Relaxed surfaces of ZnPS3 (R-3)

Miller indices refer to the conventional cell with roughly a = 6.0 Å, c = 19.4 Å. A slab's termination, or an adsorbate's site, needn't be the most stable one. Unless it was free, the lattice is the bulk crystal's, which may come from another functional.

A (0001) slab (4 P, 12 S and 4 Zn atoms), relaxed in r2SCAN+rVV10:
20
Lattice="5.9464 0 0 -2.9732 5.1497 0 0 0 23.5674" pbc="T T F"
S -0.981 1.703 6.96
S 1.989 3.449 6.96
S -1.008 5.148 6.96
P 0 0 7.465
Zn 2.973 1.717 8.551
Zn 0 3.433 8.561
P 0 0 9.657
S 3.978 0.004 10.157
S 0.988 1.703 10.157
S 3.954 3.443 10.157
S -0.988 1.73 13.411
S 1.969 3.429 13.411
S -0.981 5.14 13.411
P 0 3.433 13.91
Zn 0 0 15.007
Zn 2.973 1.717 15.016
P 0 3.433 16.103
S 0.981 1.73 16.608
S -1.965 3.435 16.608
S 0.984 5.134 16.608

A (01-18) slab (10 P, 30 S and 10 Zn atoms), relaxed in r2SCAN+rVV10:
50
Lattice="5.9464 0 0 0 15.165 0 0 0 27.0196" pbc="T T F"
S 4.584 5.097 7.001
S 1.596 3.419 7.335
P 5.683 3.743 8.018
S 4.708 1.978 8.44
Zn 2.807 5.118 8.529
S 1.957 0.329 9.153
S 1.119 6.308 9.695
S 4.895 13.936 9.857
P 0.038 4.639 10.007
Zn 3.054 2.545 10.1
P 2.93 14.153 10.326
Zn 5.916 0.993 10.48
S 1.956 12.394 10.595
S 4.072 4.889 10.663
S 0.991 3.208 11.152
S 4.954 10.804 11.343
Zn 5.934 13.065 12.05
S 3.999 1.625 12.125
S 1.967 9.268 12.055
P 2.951 15.051 12.329
P 5.945 9.473 12.515
S 0.99 0.132 12.761
S 4.969 7.714 12.776
Zn 2.955 11.482 12.783
S 2.003 6.155 13.531
S 3.943 13.711 13.489
Zn 2.991 8.384 14.237
S 0.977 12.152 14.244
S 4.957 4.568 14.259
P 0.001 10.393 14.504
P 2.995 4.814 14.691
S 1.947 3.076 14.894
Zn 0.013 6.801 14.97
S 3.98 10.597 14.964
S 0.992 9.062 15.676
S 4.955 1.492 15.868
S 3.99 7.472 16.425
S 1.874 14.976 16.356
Zn 0.03 3.707 16.54
P 3.017 5.712 16.694
Zn 2.893 2.156 16.92
P 5.908 0.061 17.012
S 1.052 5.93 17.162
S 4.827 13.557 17.325
S 3.989 4.371 17.867
Zn 3.139 14.748 18.491
S 1.238 2.723 18.58
P 0.263 0.957 19.001
S 4.351 1.282 19.685
S 1.362 14.769 20.019

A (10-17) slab (10 P, 30 S and 10 Zn atoms), relaxed in r2SCAN+rVV10:
50
Lattice="5.9464 0 0 -2.9732 13.6301 0 0 0 28.0861" pbc="T T F"
S 1.36 3.673 6.988
S 4.345 5.331 7.412
P 0.26 4.972 8.074
Zn 3.135 3.567 8.514
S 1.232 6.715 8.583
S 3.998 8.322 9.388
S 4.83 2.319 9.606
P -0.038 3.971 10.013
Zn 2.908 6.07 10.191
S 1.055 9.837 10.174
P 3.02 9.598 10.63
S 1.873 3.693 10.658
Zn 0.039 7.583 10.688
S -1.958 11.343 10.992
S -0.995 5.335 11.232
S 0.993 12.886 11.831
S 1.96 6.863 12.271
Zn 0.013 10.599 12.408
S 1.003 0.74 12.629
P 3 8.591 12.581
S -0.988 8.331 13.013
P 2.974 0.521 13.074
Zn 2.997 12.127 13.233
S 3.946 2.266 13.438
S 2.003 9.863 13.811
S 0.97 3.777 14.276
S -0.973 11.374 14.648
Zn -0.024 1.513 14.853
P -0.001 13.12 15.012
S 3.962 5.309 15.073
P -0.027 5.049 15.505
S 1.97 12.9 15.457
Zn 2.96 3.041 15.678
S 1.013 6.778 15.816
S 1.98 0.754 16.255
S 3.968 8.305 16.854
S 4.931 2.298 17.094
Zn 2.934 6.058 17.398
S 1.1 9.947 17.428
P -0.047 4.043 17.456
S 1.919 3.804 17.912
Zn 0.066 7.57 17.896
P 3.012 9.67 18.073
S -1.857 11.322 18.48
S -1.025 5.318 18.699
S 1.741 6.926 19.503
Zn -0.162 10.074 19.572
P 2.714 8.669 20.012
S -1.372 8.309 20.674
S 1.614 9.967 21.098

A (01-15) slab (8 P, 24 S and 8 Zn atoms), relaxed in r2SCAN+rVV10:
40
Lattice="5.9464 0 0 2.9732 10.7266 0 0 0 27.8096" pbc="T T F"
S 4.6 6.33 6.969
S 1.611 4.753 7.633
P 5.7 5.209 8.239
Zn 2.821 6.66 8.456
S 4.722 3.569 9.012
S 7.081 8.062 9.361
S 1.976 2.096 10.049
P 6.001 6.491 10.005
Zn 3.078 4.469 10.531
S 4.088 6.872 10.596
S 4.915 0.722 11.057
Zn 5.932 3.016 11.211
S 6.953 5.322 11.416
P 2.948 1.025 11.473
S 4.947 10.084 12.096
S 4.018 3.975 12.7
S 7.935 8.704 13.148
P 2.969 2.313 13.251
Zn 5.952 0.323 13.383
S 1.007 2.643 13.622
S 4.94 7.298 14.188
Zn 5.941 9.619 14.426
P 2.977 7.629 14.558
S 3.958 1.238 14.662
S 1.928 5.967 15.11
S 3.973 10.584 15.714
P 2.998 8.917 16.337
S 4.94 4.62 16.393
Zn 5.961 6.926 16.599
S 6.978 9.22 16.753
S 1.858 3.07 17.214
Zn 2.868 5.473 17.278
P 5.892 3.451 17.805
S 3.97 7.846 17.761
S 4.812 1.88 18.449
S 7.17 6.373 18.797
Zn 3.125 3.282 19.353
P 6.193 4.733 19.571
S 4.335 5.189 20.176
S 1.346 3.612 20.841

A (0001) slab (6 P, 18 S and 6 Zn atoms), relaxed in r2SCAN+rVV10 with the first 10 atoms held:
30
Lattice="5.9464 0 0 -2.9732 5.1497 0 0 0 30.0012" pbc="T T F"
S -0.988 1.73 13.404
S 1.969 3.429 13.404
S -0.98 5.14 13.404
P 0 3.433 13.903
Zn 0 0 14.994
Zn 2.973 1.717 15.007
P 0 3.433 16.098
S 0.98 1.726 16.597
S -1.969 3.438 16.597
S 0.988 5.136 16.597
S -0.981 1.703 6.96
S 1.989 3.449 6.96
S -1.008 5.148 6.96
P 0 0 7.465
Zn 2.973 1.717 8.551
Zn 0 3.433 8.561
P 0 0 9.657
S 3.978 0.004 10.157
S 0.988 1.703 10.157
S 3.954 3.443 10.157
S 1.986 0.013 19.845
S 4.942 1.713 19.845
S 1.992 3.423 19.845
P 2.973 1.717 20.344
Zn 0 3.433 21.441
Zn 0 0 21.45
P 2.973 1.717 22.537
S 3.954 0.014 23.042
S 1.008 1.719 23.042
S 3.957 3.417 23.042
